Relaxed structures from a DFT study of self-trapped holes (a peroxide at charge +2) in amorphous In-Ga-Zn oxide (In:Ga:Zn = 5:1:3)

They can include metastable forms and reference structures, such as a clean host or a free molecule. Learned potentials proposed many of the starting structures, and made any amorphous part.

A periodic cell (Ga8In40O96Zn24, charge +2), relaxed in r2SCAN:
168
Lattice="12.9703 0 0 0 12.9703 0 0 0 12.9703" pbc="T T T"
Ga 4.806 8.291 0.004
O 11.612 9.629 0.023
In 3.922 4.983 0.075
O 7.708 1.026 0.237
O 3.353 2.913 0.271
O 10.822 3.517 0.317
O 3.426 9.436 0.3
O 12.832 12.017 0.609
O 5.482 12.024 0.671
In 6.245 2.815 0.796
Zn 0.795 0.657 0.917
In 9.22 2.28 0.914
O 9.181 11.321 0.869
O 0.813 7.8 0.961
O 9.53 8.054 1.212
O 5.601 4.93 1.315
In 7.409 12.284 1.417
O 2.311 5.184 1.46
In 7.273 6.322 1.531
O 0.75 2.502 1.64
O 5.789 7.851 1.55
In 11.018 12.242 1.556
O 12.149 5.717 1.744
O 9.201 5.489 1.836
In 12.707 9.479 1.792
Zn 12.135 3.719 1.87
O 10.565 1.171 1.976
O 2.547 0.285 2.093
Zn 3.064 9.283 2.195
O 5.105 1.795 2.294
O 7.776 2.977 2.342
In 9.194 9.763 2.331
In 2.927 2.433 2.371
In 4.462 12.411 2.401
O 1.453 10.247 2.522
O 3.133 4.61 2.561
In 1.033 6.542 2.703
In 10.537 6.889 2.815
O 7.314 10.521 2.848
O 11.09 10.593 2.867
O 2.988 7.452 3.042
Zn 5.891 9.183 3.136
O 7.975 0.228 3.228
In 4.79 5.986 3.27
O 12.324 7.988 3.349
O 4.333 10.425 3.269
In 1.383 12.029 3.434
O 12.509 12.916 3.521
O 11.08 3.46 3.557
In 8.94 4.325 3.615
O 7.001 5.769 3.617
Zn 11.318 1.562 3.772
In 6.727 1.804 3.825
O 9.144 8.299 3.809
O 0.815 4.896 4.003
O 5.319 12.864 4.272
O 2.76 2.566 4.454
O 5.339 7.801 4.474
Zn 11.982 4.798 4.678
O 10.173 5.8 4.67
In 7.774 11.776 4.682
O 8.269 2.98 4.99
Ga 2.262 4.292 4.968
O 2.669 12.31 5.036
O 3.805 5.371 5.096
In 3.217 7.873 5.088
Ga 12.735 8.599 5.09
O 0.22 10.39 5.14
In 11.563 11.771 5.051
Zn 7.025 6.982 5.184
O 1.132 7.452 5.421
Ga 9.504 9.02 5.434
In 4.651 11.091 5.395
In 3.881 1.133 5.523
O 9.655 10.878 5.453
O 10.891 0.822 5.563
O 6.622 10.35 5.622
O 5.742 2.231 5.673
O 11.128 8.381 6.055
O 3.142 9.78 6.067
Zn 9.363 1.915 6.255
Zn 6.977 3.754 6.269
O 8.179 0.082 6.358
O 8.178 8.092 6.437
O 12.216 5.481 6.523
O 6.56 5.587 6.633
In 1.622 11.351 6.59
O 1.675 4.332 6.79
In 10.429 6.516 6.793
O 12.729 12.184 7.007
O 5.061 12.515 6.997
O 3.288 7.152 7.074
In 4.498 5.516 7.231
Ga 7.101 9.53 7.223
In 6.566 0.981 7.298
O 2.83 1.054 7.274
Zn 11.858 1.025 7.365
In 1.224 6.428 7.359
Zn 9.303 11.97 7.472
O 7.882 2.582 7.568
O 10.684 2.729 7.679
In 12.465 3.823 7.761
Zn 2.496 2.839 7.876
O 4.345 3.625 7.987
O 5.511 9.382 8.038
In 3.315 9.019 8.071
O 8.54 10.345 8.105
O 9.302 5.443 8.152
O 1.124 8.387 8.203
O 0.491 2.092 8.251
O 2.707 11.199 8.415
In 7.336 6.124 8.577
O 10.651 12.793 8.595
In 3.937 0.032 8.747
Zn 12.22 11.52 8.732
O 10.995 7.589 8.887
O 5.316 6.635 9.03
In 9.062 3.37 9.093
O 12.601 5.324 9.178
O 5.84 1.109 9.283
In 9.611 9.083 9.339
O 2.407 5.591 9.36
O 7.782 7.924 9.537
O 7.132 4.267 9.68
In 5.184 3.127 9.792
Zn 10.773 5.945 9.826
In 12.869 8.432 9.828
Zn 5.573 8.572 9.777
O 11.524 10.086 9.81
O 3.062 1.757 9.918
In 0.893 1.225 10.129
O 3.577 8.978 10.122
O 0.592 12.12 10.137
Ga 10.458 0.606 10.291
O 8.905 1.569 10.279
Zn 3.918 6.314 10.321
Ga 0.972 5.424 10.43
In 2.472 10.775 10.507
O 11.884 1.706 10.644
O 10.128 4.371 10.678
O 3.993 12.161 10.972
In 7.151 0.832 11.103
O 4.866 4.681 11.203
O 0.637 7.041 11.266
O 0.965 9.689 11.347
O 7.236 11.761 11.263
Zn 11.632 3.362 11.502
Zn 6.825 4.886 11.499
Zn 7.617 8.112 11.505
O 9.201 9.273 11.451
O 10.545 12.266 11.571
O 5.939 9.09 11.723
In 12.364 11.149 11.685
O 5.548 2.029 11.812
O 0.417 4.307 11.795
In 3.634 1.161 11.902
Zn 5.512 11.097 11.885
Zn 8.961 11.204 11.852
O 10.85 6.72 11.98
O 1.546 1.199 12.15
O 3.713 6.928 12.238
O 7.713 6.416 12.387
Zn 1.982 8.268 12.399
Ga 10.358 8.391 12.592
O 7.904 3.709 12.665
In 9.543 5.141 12.661
Zn 1.407 3.139 12.876
Zn 12.635 6.457 12.935

A periodic cell (Ga8In40O96Zn24, charge +2), relaxed in HSE06:
168
Lattice="12.9703 0 0 0 12.9703 0 0 0 12.9703" pbc="T T T"
In 3.956 4.961 0.025
Ga 4.779 8.243 0.006
O 11.65 9.633 0.025
O 7.711 0.984 0.23
O 3.34 2.927 0.234
O 10.827 3.496 0.333
O 3.409 9.385 0.315
O 12.808 12.085 0.571
O 5.522 11.958 0.713
In 6.292 2.761 0.756
Zn 0.841 0.675 0.876
In 9.236 2.236 0.873
O 9.188 11.301 0.888
O 0.794 7.783 0.961
O 5.695 4.806 1.096
O 9.63 8.053 1.238
In 7.429 12.257 1.44
O 2.414 5.247 1.466
In 7.217 6.216 1.548
O 0.788 2.523 1.625
O 5.694 7.748 1.589
In 11.034 12.212 1.567
O 12.152 5.698 1.768
In 12.691 9.436 1.822
Zn 12.16 3.705 1.861
O 9.178 5.476 1.878
O 10.503 1.111 2.004
O 2.549 0.317 2.095
Zn 3.033 9.323 2.206
O 5.117 1.798 2.254
In 2.956 2.483 2.337
O 7.822 2.942 2.331
In 9.208 9.732 2.345
In 4.458 12.446 2.371
O 3.248 4.674 2.514
O 1.414 10.295 2.49
In 1.039 6.527 2.677
In 10.539 6.867 2.828
O 7.344 10.485 2.871
O 11.095 10.56 2.852
O 2.927 7.509 3.105
Zn 5.863 9.204 3.136
O 7.889 0.201 3.261
In 4.723 6.126 3.304
O 4.318 10.468 3.258
O 12.34 7.949 3.374
In 1.388 12.061 3.416
O 12.493 12.868 3.537
O 11.146 3.413 3.567
In 9.079 4.211 3.582
O 6.83 5.798 3.591
Zn 11.314 1.508 3.775
In 6.713 1.828 3.801
O 9.16 8.264 3.816
O 0.867 4.911 3.996
O 5.21 12.915 4.258
O 2.79 2.62 4.407
O 5.285 7.887 4.528
Zn 12.042 4.785 4.676
O 10.208 5.744 4.656
In 7.817 11.757 4.709
O 8.286 2.982 4.981
Ga 2.286 4.317 4.997
O 3.788 5.433 5.123
In 3.167 7.907 5.143
Ga 12.709 8.547 5.122
In 11.567 11.739 5.077
O 2.599 12.32 5.057
Zn 6.97 6.997 5.173
O 0.183 10.33 5.166
Ga 9.483 8.986 5.444
O 9.661 10.841 5.427
In 4.622 11.137 5.374
In 3.857 1.165 5.472
O 1.116 7.441 5.51
O 10.878 0.79 5.57
O 5.75 2.244 5.639
O 6.589 10.422 5.643
O 11.093 8.319 6.066
O 3.144 9.809 6.09
Zn 6.987 3.765 6.246
Zn 9.35 1.909 6.276
O 8.176 0.073 6.386
O 8.113 8.126 6.414
O 12.232 5.428 6.536
O 6.581 5.603 6.636
In 1.584 11.297 6.573
O 1.7 4.346 6.81
In 10.457 6.45 6.778
O 12.708 12.138 7.003
O 5.048 12.53 6.987
O 3.308 7.189 7.118
O 2.881 1.159 7.232
In 4.535 5.569 7.211
Ga 7.082 9.561 7.216
In 6.542 0.993 7.26
Zn 11.85 1.008 7.348
In 1.268 6.421 7.417
Zn 9.27 11.979 7.54
O 7.847 2.594 7.579
O 10.656 2.74 7.683
In 12.454 3.797 7.786
Zn 2.554 2.901 7.914
O 4.396 3.702 8.001
O 9.304 5.457 8.14
In 3.339 9.061 8.093
O 5.522 9.403 8.069
O 8.551 10.32 8.107
O 0.446 2.052 8.214
O 1.149 8.385 8.239
O 2.675 11.252 8.401
In 7.353 6.143 8.577
O 10.648 12.809 8.605
In 3.907 0.07 8.694
Zn 12.199 11.527 8.747
O 11.008 7.595 8.919
O 5.338 6.656 9.028
In 9.064 3.37 9.094
O 12.582 5.28 9.201
O 5.825 1.124 9.251
O 2.37 5.586 9.366
In 9.609 9.064 9.356
O 7.804 7.906 9.573
In 5.321 3.156 9.732
O 7.184 4.309 9.701
Zn 10.77 5.95 9.843
In 12.867 8.466 9.825
Zn 5.577 8.582 9.803
O 11.509 10.086 9.819
O 2.991 1.746 9.852
In 0.858 1.219 10.097
O 3.598 9.072 10.127
O 0.565 12.133 10.141
Ga 10.452 0.618 10.299
O 8.883 1.555 10.263
Zn 3.938 6.244 10.284
Ga 0.942 5.458 10.445
In 2.462 10.827 10.49
O 11.872 1.726 10.644
O 10.116 4.373 10.682
O 3.975 12.197 10.983
In 7.145 0.797 11.086
O 4.882 4.641 11.15
O 7.23 11.742 11.25
O 0.617 7.079 11.252
O 0.972 9.728 11.327
Zn 11.626 3.387 11.5
Zn 7.63 8.092 11.54
O 9.219 9.254 11.473
Zn 6.833 4.866 11.556
O 10.533 12.261 11.553
In 12.357 11.157 11.69
In 3.623 1.224 11.811
O 5.564 2.006 11.781
O 0.394 4.38 11.845
O 5.941 9.056 11.766
Zn 5.501 11.093 11.894
Zn 8.958 11.19 11.867
O 10.85 6.699 12.009
O 1.546 1.242 12.104
O 3.724 6.891 12.191
O 7.736 6.4 12.436
Zn 1.954 8.292 12.389
O 7.976 3.655 12.638
Ga 10.399 8.39 12.599
In 9.549 5.128 12.69
Zn 1.402 3.149 12.845
Zn 12.638 6.42 12.935

A periodic cell (Ga8In40O96Zn24, charge +1, net moment 1 μB), relaxed in r2SCAN:
168
Lattice="12.9703 0 0 0 12.9703 0 0 0 12.9703" pbc="T T T"
Ga 4.853 8.306 0.062
O 11.697 9.62 0.062
O 7.701 1.015 0.241
In 3.741 5.031 0.165
O 3.343 2.879 0.259
O 10.851 3.486 0.265
O 3.508 9.505 0.326
O 12.786 12.152 0.562
O 5.447 12.093 0.687
In 6.228 2.852 0.789
Zn 0.809 0.735 0.946
In 9.209 2.278 0.908
O 9.186 11.308 0.903
O 0.951 7.781 0.991
O 5.616 4.921 1.242
O 9.648 8.041 1.228
In 7.395 12.27 1.416
O 0.769 2.639 1.501
In 7.274 6.267 1.56
O 5.803 7.826 1.608
In 11.033 12.227 1.603
O 12.25 5.694 1.724
Zn 12.124 3.713 1.839
O 9.242 5.476 1.841
In 12.752 9.4 1.858
O 10.516 1.154 2.001
O 2.504 0.433 2.156
O 3.035 4.96 2.215
Zn 3.063 9.371 2.212
O 5.078 1.885 2.312
In 2.877 2.692 2.345
O 7.781 2.987 2.343
In 9.209 9.732 2.337
O 1.453 10.381 2.414
In 4.421 12.548 2.394
In 1.226 6.365 2.613
In 10.602 6.859 2.819
O 7.324 10.5 2.85
O 11.111 10.559 2.891
O 2.945 7.574 3.088
O 7.91 0.228 3.232
In 4.713 6.003 3.207
Zn 5.864 9.201 3.174
O 4.344 10.514 3.262
O 12.396 7.912 3.374
In 1.383 12.104 3.434
O 11.093 3.45 3.533
O 12.472 12.911 3.529
In 8.945 4.324 3.625
O 6.972 5.731 3.627
Zn 11.251 1.551 3.798
In 6.707 1.84 3.828
O 9.169 8.264 3.801
O 0.844 4.859 4.027
O 5.254 12.94 4.28
O 2.777 2.675 4.425
O 5.313 7.794 4.471
Zn 12 4.756 4.691
O 10.194 5.779 4.663
In 7.763 11.765 4.675
O 8.272 2.984 5.006
In 11.566 11.716 5.049
Ga 2.252 4.339 5.09
O 3.766 5.452 5.1
Ga 12.745 8.497 5.128
O 0.209 10.301 5.118
O 2.615 12.324 5.08
Zn 6.973 6.958 5.183
In 3.195 7.818 5.152
Ga 9.492 8.975 5.435
O 9.638 10.844 5.447
In 4.613 11.138 5.38
In 3.847 1.19 5.483
O 10.855 0.789 5.573
O 1.126 7.385 5.589
O 6.582 10.369 5.622
O 5.728 2.269 5.677
O 11.111 8.33 6.066
O 3.158 9.766 6.073
O 8.143 0.081 6.346
Zn 9.341 1.911 6.291
Zn 6.964 3.77 6.281
O 8.132 8.092 6.415
O 12.187 5.37 6.537
In 1.581 11.226 6.57
O 6.549 5.601 6.667
In 10.448 6.459 6.808
O 1.727 4.367 6.893
O 12.713 12.126 6.974
O 5.042 12.52 7.002
O 3.324 7.183 7.161
Ga 7.089 9.529 7.211
In 6.533 0.992 7.298
O 2.872 1.172 7.256
In 4.51 5.552 7.308
Zn 11.843 1.001 7.351
Zn 9.285 11.925 7.401
O 7.848 2.588 7.582
In 1.265 6.435 7.56
O 10.652 2.714 7.727
In 12.444 3.816 7.876
Zn 2.549 2.897 7.965
O 4.41 3.659 8.041
O 9.283 5.419 8.141
In 3.359 9.067 8.111
O 5.532 9.385 8.08
O 8.536 10.32 8.099
O 0.43 2.033 8.189
O 1.17 8.49 8.239
O 2.695 11.242 8.394
O 10.618 12.727 8.529
In 7.359 6.134 8.611
In 3.901 0.077 8.723
Zn 12.242 11.534 8.741
O 11.008 7.575 8.889
In 9.041 3.365 9.108
O 5.356 6.658 9.107
O 12.748 5.429 9.167
O 5.817 1.111 9.293
In 9.635 9.082 9.343
O 2.463 5.644 9.408
O 7.819 7.929 9.566
O 7.149 4.293 9.747
In 12.891 8.446 9.843
Zn 5.592 8.595 9.832
O 11.546 10.082 9.807
O 3.04 1.77 9.911
In 5.225 3.153 9.852
Zn 10.904 5.957 9.887
In 0.826 1.332 10.141
O 0.594 12.164 10.149
Ga 10.338 0.472 10.229
O 8.838 1.516 10.241
O 3.612 9.081 10.168
Zn 3.974 6.289 10.407
In 2.432 10.841 10.486
O 11.762 1.503 10.635
O 10.179 4.366 10.647
Ga 1.098 5.322 10.578
O 0.495 3.511 10.963
O 3.98 12.181 10.991
In 7.114 0.782 11.117
O 0.617 7.043 11.221
O 4.849 4.675 11.302
O 7.182 11.716 11.333
Zn 11.54 3.18 11.434
O 0.983 9.714 11.376
Zn 7.661 8.095 11.529
O 9.264 9.223 11.478
O 10.464 12.146 11.51
Zn 6.785 4.913 11.581
In 12.359 11.178 11.699
O 5.556 2.03 11.818
O 5.991 9.08 11.773
In 3.645 1.154 11.893
Zn 5.43 11.07 11.943
Zn 8.902 11.125 11.894
O 10.928 6.682 12
O 1.556 1.19 12.161
O 3.749 6.989 12.289
O 7.757 6.413 12.427
Zn 2.055 8.316 12.378
O 1.612 5.056 12.518
Zn 1.419 3.137 12.635
Ga 10.459 8.369 12.602
O 7.948 3.704 12.664
In 9.578 5.138 12.653
Zn 12.8 6.458 12.947

A periodic cell (Ga8In40O96Zn24, charge +1, net moment 1 μB), relaxed in HSE06:
168
Lattice="12.9703 0 0 0 12.9703 0 0 0 12.9703" pbc="T T T"
In 3.806 4.976 0.11
Ga 4.817 8.268 0.06
O 11.722 9.608 0.056
O 7.712 0.97 0.232
O 3.37 2.866 0.258
O 10.872 3.489 0.286
O 3.472 9.453 0.342
O 12.779 12.16 0.555
In 6.298 2.74 0.741
O 5.501 12.02 0.73
Zn 0.889 0.698 0.911
In 9.247 2.232 0.851
O 5.771 4.789 0.872
O 9.188 11.287 0.916
O 0.927 7.779 0.996
O 9.708 8.052 1.255
O 0.813 2.612 1.534
In 7.422 12.251 1.451
In 7.209 6.174 1.57
O 5.708 7.744 1.632
In 11.044 12.199 1.598
O 12.252 5.69 1.741
Zn 12.175 3.706 1.821
O 9.203 5.47 1.876
In 12.728 9.391 1.879
O 10.477 1.1 2.013
O 2.53 0.422 2.169
O 3.157 5.016 2.164
Zn 3.03 9.402 2.221
O 5.125 1.87 2.289
In 2.939 2.704 2.326
O 7.841 2.947 2.323
In 9.216 9.714 2.357
In 4.44 12.55 2.379
O 1.408 10.386 2.45
In 1.202 6.4 2.615
In 10.582 6.852 2.828
O 7.348 10.477 2.881
O 11.106 10.543 2.878
O 2.871 7.617 3.151
Zn 5.841 9.224 3.175
O 7.859 0.206 3.271
In 4.625 6.158 3.257
O 4.325 10.538 3.261
O 12.386 7.897 3.391
In 1.395 12.12 3.438
O 11.168 3.396 3.525
In 9.111 4.185 3.567
O 6.727 5.763 3.578
O 12.472 12.864 3.554
Zn 11.276 1.493 3.791
In 6.717 1.861 3.81
O 9.172 8.244 3.812
O 0.891 4.877 3.995
O 5.183 12.965 4.275
O 2.824 2.725 4.39
O 5.246 7.897 4.532
O 10.208 5.723 4.623
Zn 12.053 4.741 4.666
In 7.796 11.755 4.71
O 8.297 2.997 4.993
Ga 2.266 4.362 5.099
O 3.734 5.513 5.134
In 11.568 11.705 5.086
O 2.572 12.334 5.102
Zn 6.89 6.968 5.173
In 3.132 7.876 5.205
Ga 12.705 8.471 5.156
O 0.163 10.264 5.179
In 3.844 1.219 5.449
Ga 9.463 8.955 5.449
O 9.646 10.822 5.441
In 4.591 11.172 5.375
O 10.856 0.78 5.583
O 5.75 2.275 5.646
O 1.09 7.379 5.644
O 6.558 10.433 5.647
O 11.063 8.264 6.07
O 3.146 9.808 6.103
Zn 9.342 1.916 6.312
Zn 6.98 3.788 6.255
O 8.153 0.08 6.379
O 8.063 8.119 6.386
O 12.155 5.3 6.511
In 1.558 11.226 6.579
O 6.552 5.615 6.667
In 10.439 6.386 6.765
O 1.718 4.376 6.89
O 12.701 12.116 6.988
O 5.037 12.545 6.992
O 2.898 1.236 7.214
O 3.328 7.226 7.188
Ga 7.066 9.551 7.208
In 6.526 1.009 7.266
In 4.522 5.6 7.288
Zn 11.838 1 7.362
Zn 9.263 11.929 7.468
O 7.83 2.611 7.589
In 1.289 6.45 7.594
O 10.643 2.724 7.743
In 12.449 3.804 7.877
Zn 2.577 2.934 7.981
O 4.427 3.719 8.032
O 9.263 5.431 8.119
In 3.364 9.107 8.135
O 5.529 9.42 8.103
O 8.544 10.291 8.098
O 0.411 2.03 8.219
O 1.181 8.508 8.262
O 2.676 11.286 8.399
In 7.355 6.137 8.628
O 10.618 12.744 8.557
In 3.883 0.108 8.675
Zn 12.223 11.536 8.759
O 11.009 7.592 8.917
In 9.041 3.376 9.117
O 12.748 5.437 9.126
O 5.363 6.68 9.088
O 5.813 1.133 9.254
O 2.436 5.683 9.387
In 9.622 9.061 9.361
O 7.818 7.915 9.593
In 5.325 3.176 9.783
O 7.185 4.325 9.791
In 12.88 8.48 9.834
Zn 5.595 8.609 9.844
O 11.522 10.086 9.824
O 2.996 1.749 9.858
Zn 10.915 5.973 9.889
In 0.828 1.303 10.151
O 8.844 1.513 10.235
O 3.623 9.136 10.174
O 0.569 12.159 10.15
Ga 10.363 0.498 10.254
Zn 3.982 6.259 10.371
Ga 1.074 5.382 10.548
In 2.438 10.88 10.49
O 10.193 4.381 10.634
O 11.783 1.538 10.659
O 0.507 3.605 11.035
O 3.989 12.197 11
In 7.124 0.758 11.081
O 4.808 4.63 11.202
O 0.566 7.067 11.214
O 7.196 11.708 11.289
Zn 11.545 3.218 11.443
O 0.993 9.739 11.355
O 9.256 9.218 11.495
O 10.476 12.165 11.525
Zn 7.657 8.07 11.558
Zn 6.739 4.868 11.692
In 12.363 11.175 11.706
In 3.65 1.201 11.819
O 5.584 2.001 11.775
O 5.981 9.054 11.808
Zn 5.45 11.078 11.935
Zn 8.913 11.131 11.9
O 10.904 6.677 12.031
O 1.595 1.139 12.127
O 3.742 6.943 12.265
Zn 2.027 8.325 12.372
O 1.616 5.072 12.468
O 7.776 6.395 12.466
O 8.052 3.62 12.612
Ga 10.459 8.378 12.609
Zn 1.422 3.104 12.69
In 9.569 5.124 12.663
Zn 12.746 6.493 12.954
